Relaxed structures from a DFT study of interstitial H in SrTiO3 (I4/mcm)

They can include metastable forms, forms that only their symmetry keeps from distorting, and reference structures, such as a clean host or a free molecule. Many lattices were held, and may come from another functional. Learned potentials proposed many of the starting structures, and made any amorphous part.

A supercell with the defect (1 H, 78 O, 26 Sr and 26 Ti atoms, charge +1), relaxed in r2SCAN:
131
Lattice="11.0356 -5.5178 0 8.2767 8.2767 3.913 -2.7588 2.759 11.7386" pbc="T T T"
O 8.285 -2.764 1.957
Sr 11.022 -2.742 2.003
Sr 2.791 -0.015 1.991
O 5.493 0.011 1.957
Sr 8.277 -0.016 1.974
O 11.017 0.007 1.958
Sr 5.53 2.726 1.962
O 2.763 2.777 1.958
O 9.72 -4.053 3.927
O 12.31 -1.465 3.912
O 6.819 -1.434 3.903
O 4.06 -1.289 3.932
O 9.568 -1.279 3.924
Ti 5.522 -0.001 3.936
Ti 11.049 -0.006 3.941
O 1.453 1.308 3.907
O 6.977 1.318 3.895
O 12.542 1.283 3.901
O 4.217 1.489 3.919
O 9.753 1.496 3.922
O 15.365 1.558 3.911
H 17.381 1.988 3.907
Ti 2.716 2.71 3.938
Ti 8.29 2.748 3.933
Ti 13.828 2.747 3.936
O 12.299 4.045 3.912
O 6.785 4.078 3.91
O 3.994 4.262 3.923
O 9.541 4.261 3.924
O 15.026 4.285 3.92
Ti 5.425 5.4 3.939
Ti 11.05 5.486 3.932
O 7.007 6.794 3.902
O 9.736 7.024 3.921
Ti 8.275 -2.747 3.955
Sr 11.023 -2.766 5.898
O 8.262 -2.743 5.874
Sr 2.752 -0.016 5.897
O 5.532 0.025 5.866
Sr 8.277 0.002 5.892
O 11.047 0.023 5.87
Sr 13.768 -0.003 5.922
Sr 5.516 2.733 5.909
O 2.743 2.772 5.868
O 8.256 2.768 5.866
Sr 11.04 2.756 5.894
O 13.793 2.763 5.871
O 5.5 5.532 5.864
Sr 8.27 5.515 5.899
O 11.04 5.541 5.868
Sr 13.791 5.513 5.895
O 8.267 8.307 5.865
Sr 16.5 2.799 6.021
O 9.717 -1.434 7.809
O 6.954 -1.303 7.831
Ti 5.511 0.005 7.838
O 4.068 1.329 7.816
O 9.583 1.326 7.822
O 15.104 1.333 7.835
O 1.304 1.46 7.833
O 6.824 1.457 7.836
O 12.341 1.458 7.837
Ti 2.748 2.749 7.846
Ti 8.274 2.761 7.844
O 4.194 4.087 7.82
O 9.712 4.085 7.809
O 15.227 4.093 7.837
O 1.438 4.216 7.837
O 6.956 4.219 7.823
O 12.471 4.218 7.828
Ti 5.501 5.5 7.848
Ti 11.027 5.519 7.842
O 9.576 6.839 7.815
O 6.822 6.979 7.829
Ti 8.257 8.255 7.848
Ti 8.283 -2.752 7.861
Ti 11.031 -0.001 7.856
Ti 13.777 2.758 7.867
O 8.295 -2.73 9.787
Sr 2.749 -0.005 9.79
O 5.496 -0.003 9.779
Sr 8.273 0.022 9.768
O 11.014 0.005 9.784
Sr 5.512 2.742 9.802
Sr 0.033 2.75 9.78
O 2.764 2.769 9.783
O 8.274 2.773 9.782
Sr 11.029 2.767 9.795
O 13.787 2.775 9.789
Sr 2.767 5.51 9.798
O 5.505 5.523 9.783
Sr 8.261 5.505 9.798
O 11.006 5.522 9.778
Sr 13.788 5.518 9.786
Sr 5.511 8.271 9.814
O 8.282 8.289 9.781
O 6.716 -1.58 11.727
O 1.461 1.299 11.727
O 7 1.253 11.729
O 12.494 1.308 11.725
O 9.75 1.495 11.742
O 6.794 4.047 11.737
O 1.268 4.061 11.734
O 12.333 4.08 11.733
O 4.035 4.24 11.748
O 9.56 4.231 11.748
Ti 11.005 5.507 11.745
O 6.965 6.829 11.729
O 12.469 6.847 11.704
O 4.209 6.99 11.745
O 9.718 6.982 11.744
O 6.817 9.595 11.734
O 9.53 -1.22 11.751
Ti 5.513 -0.049 11.763
Ti 11.088 0.036 11.763
O 4.233 1.488 11.751
Ti 2.771 2.733 11.759
Ti 8.27 2.731 11.759
Ti 13.812 2.768 11.771
Ti -2.624 2.852 11.766
O 15.094 4.223 11.751
Ti 5.512 5.499 11.76
Ti 8.266 8.264 11.758
Sr 13.731 5.569 13.565
Sr 11.012 2.764 13.687
O 13.762 2.759 13.699
O 5.522 5.537 13.697
Sr 8.277 5.506 13.707
O 11.046 5.537 13.692
Sr 5.522 8.272 13.698
O 8.256 8.289 13.697
